Relaxed surfaces of HgMgZn2Te4 (I-4)

Miller indices refer to the conventional cell with roughly a = 6.3 Å, c = 12.5 Å. A slab's termination, or an adsorbate's site, needn't be the most stable one. Unless it was free, the lattice is the bulk crystal's, which may come from another functional.

A (110) slab (3 Hg, 3 Mg, 12 Te and 6 Zn atoms), relaxed in r2SCAN+rVV10 with the first 8 atoms held:
24
Lattice="7.649 0 0 -2.4446 7.2479 0 0 0 25.6748" pbc="T T F"
Te 3.832 2.637 11.621
Zn 3.825 0 11.738
Mg -1.222 3.624 11.738
Te -1.116 6.398 11.855
Te 2.692 6.449 13.884
Zn 0 0 13.969
Hg 2.602 3.624 13.969
Te -0.046 2.636 14.053
Te -1.299 6.314 6.934
Te 3.794 2.898 7.174
Mg 3.46 0.25 7.802
Zn 6.081 3.906 7.821
Te 0.104 2.783 9.446
Zn 2.641 3.596 9.424
Hg -2.337 7.158 9.394
Te 2.611 6.243 9.634
Te -1.175 6.242 16.041
Te 3.971 2.732 16.29
Zn -1.164 3.603 16.275
Mg 1.427 7.191 16.288
Zn 2.278 3.891 17.838
Hg 7.25 0.271 17.877
Te -0.014 2.926 18.533
Te 2.472 6.302 18.702

A (110) slab (6 Hg, 6 Mg, 24 Te and 12 Zn atoms), relaxed in r2SCAN+rVV10:
48
Lattice="8.9229 0 0 0 12.4263 0 0 0 27.7043" pbc="T T F"
Te 6.506 1.994 6.872
Te 2.06 8.066 6.879
Hg 7.875 0.098 7.993
Zn 1.006 6.245 8.047
Te 4.393 10.962 8.987
Zn 6.238 2.936 9.232
Zn 2.571 9.096 9.153
Te 8.798 4.444 9.342
Te 4.492 4.872 9.258
Te 0.129 10.72 9.578
Mg 6.543 9.621 9.913
Mg 2.345 3.417 9.97
Te 6.728 1.586 11.49
Te 2.404 7.852 11.505
Hg 4.543 12.11 11.511
Hg 0.176 6.144 11.606
Zn 4.427 6.114 11.55
Zn 8.825 12.41 11.614
Te 2.163 1.364 11.74
Te 6.621 7.611 11.74
Te 4.323 4.568 13.709
Te 8.791 10.803 13.737
Zn 2.222 2.95 13.841
Mg 6.686 3.112 13.824
Zn 6.701 9.164 13.864
Mg 2.237 9.325 13.88
Te 0.132 4.59 13.967
Te 4.6 10.781 13.995
Te 2.301 1.398 15.965
Te 6.76 7.577 15.964
Zn 0.098 6.196 16.09
Hg 8.746 12.357 16.098
Te 6.519 1.639 16.199
Hg 4.38 5.897 16.193
Te 2.195 7.799 16.214
Zn 4.495 12.327 16.154
Mg 6.578 9.63 17.734
Mg 2.379 3.408 17.792
Te 8.794 4.506 18.127
Te 0.125 10.657 18.363
Te 4.431 11.085 18.446
Zn 2.685 9.149 18.472
Zn 6.352 2.883 18.551
Te 4.53 4.749 18.717
Zn 7.917 0.032 19.658
Hg 1.048 6.311 19.711
Te 6.863 1.853 20.826
Te 2.417 8.207 20.832

A (102) slab (5 Hg, 5 Mg, 20 Te and 10 Zn atoms), relaxed in r2SCAN+rVV10 with the first 8 atoms held:
40
Lattice="6.3094 0 0 0 17.7101 0 0 0 23.3737" pbc="T T F"
Te 4.874 2.147 11.64
Te 4.709 15.545 11.587
Zn 0 4.359 11.671
Mg 0 8.787 11.671
Te 4.59 10.969 11.672
Hg 0 13.215 11.671
Zn 0 17.642 11.671
Te 4.755 6.487 11.787
Te 4.615 2.362 6.983
Te 4.771 6.632 6.961
Te 4.458 15.469 7.066
Te 4.561 10.917 7.157
Hg 5.851 0.036 7.813
Zn 5.867 4.455 7.798
Zn 5.882 8.805 7.797
Mg 5.848 13.236 7.813
Hg 3.284 6.619 9.334
Mg 3.2 2.196 9.367
Te 1.581 8.906 9.406
Zn 3.193 11.021 9.387
Te 1.746 13.244 9.429
Zn 3.222 15.455 9.367
Te 1.489 4.395 9.498
Te 1.657 17.592 9.599
Te 1.594 4.422 13.795
Te 1.755 8.758 13.828
Te 1.487 17.608 13.851
Hg 3.284 2.129 14.018
Zn 3.201 6.533 13.968
Zn 3.206 10.971 13.962
Te 1.632 13.108 13.967
Mg 3.197 15.413 13.965
Hg 5.864 8.754 15.52
Zn 5.865 13.2 15.489
Mg 5.843 4.267 15.59
Zn 5.869 17.559 15.556
Te 4.558 11.098 16.2
Te 4.434 6.506 16.275
Te 4.726 15.372 16.275
Te 4.671 1.948 16.446

A (001) slab (6 Hg, 6 Mg, 24 Te and 12 Zn atoms), relaxed in r2SCAN+rVV10 with the first 28 atoms held:
48
Lattice="8.9229 0 0 0 8.9229 0 0 0 32.9595" pbc="T T F"
Te 8.838 2.114 11.798
Te 4.546 2.347 11.798
Te 4.377 6.575 11.798
Te 0.084 6.809 11.798
Zn 0 0 13.373
Hg 4.461 0 13.373
Hg 0 4.461 13.373
Zn 4.461 4.461 13.373
Te 2.114 0.084 14.948
Te 2.347 4.377 14.948
Te 6.575 4.546 14.948
Te 6.809 8.838 14.948
Zn 2.231 2.231 16.48
Mg 6.692 2.231 16.48
Mg 2.231 6.692 16.48
Zn 6.692 6.692 16.48
Te 4.377 2.114 18.011
Te 0.084 2.347 18.011
Te 8.838 6.575 18.011
Te 4.546 6.809 18.011
Hg 0 0 19.586
Zn 4.461 0 19.586
Zn 0 4.461 19.586
Hg 4.461 4.461 19.586
Te 6.575 0.084 21.161
Te 6.809 4.377 21.161
Te 2.114 4.546 21.161
Te 2.347 8.838 21.161
Hg 0 0 5.353
Zn 4.461 0 8.615
Te 6.887 0.133 8.634
Te 2.036 8.79 8.634
Te 7.514 4.398 8.7
Te 1.409 4.525 8.7
Mg 2.16 2.217 10.224
Zn 6.768 2.285 10.247
Zn 2.155 6.638 10.247
Mg 6.763 6.706 10.224
Mg 2.196 2.182 22.725
Zn 6.68 2.199 22.708
Zn 2.243 6.724 22.708
Mg 6.727 6.741 22.725
Te 8.791 1.862 24.321
Te 4.531 2.033 24.319
Zn 4.461 4.461 24.315
Te 4.392 6.89 24.319
Te 0.132 7.061 24.321
Hg 0 4.461 24.491

A (103) slab (6 Hg, 6 Mg, 24 Te and 12 Zn atoms), relaxed in r2SCAN+rVV10 with the first 18 atoms held:
48
Lattice="11.7527 0 0 3.3872 12.1557 0 0 0 24.7078" pbc="T T F"
Hg 6.672 1.416 10.623
Hg 8.365 7.494 10.623
Te 9.319 2.339 10.995
Te 11.012 8.417 10.995
Zn 10.855 0.25 11.488
Zn 12.548 6.328 11.488
Te 1.585 1.048 11.89
Te 3.279 7.126 11.89
Zn 4.978 5.163 12.354
Zn 6.672 11.24 12.354
Te 5.69 0.028 12.883
Te 7.384 6.106 12.883
Mg 9.161 3.997 13.22
Mg 10.855 10.075 13.22
Te 11.684 5.079 13.647
Te 13.378 11.157 13.647
Hg 1.591 2.832 14.085
Hg 3.285 8.909 14.085
Te 4.263 6.983 7.311
Te 2.785 1.207 7.392
Te 10.107 12.076 8.149
Hg 4.035 12.054 8.172
Te 8.458 5.914 8.285
Zn 5.911 5.541 8.492
Zn 7.635 11.56 8.594
Te 12.528 4.945 9.256
Zn 11.42 10.3 9.323
Zn 10.068 4.308 9.449
Te 14.058 10.578 9.535
Mg 4.201 8.376 9.556
Mg 2.407 2.792 9.778
Te 5.036 3.677 10.182
Te 6.656 9.771 10.167
Te 4.237 3.793 14.491
Te 5.99 9.81 14.456
Zn 5.944 1.769 14.934
Zn 7.316 7.489 15.135
Te 9.986 8.317 15.225
Zn 10.166 1.021 15.277
Zn 12.215 6.889 15.391
Te 8.294 2.721 15.534
Mg 5.931 12.023 16.075
Mg 4.479 5.937 16.278
Te 0.58 1.684 16.482
Hg 9.316 10.537 16.515
Te 2.45 7.787 16.586
Te 4.93 0.704 17.233
Te 6.771 6.611 17.406
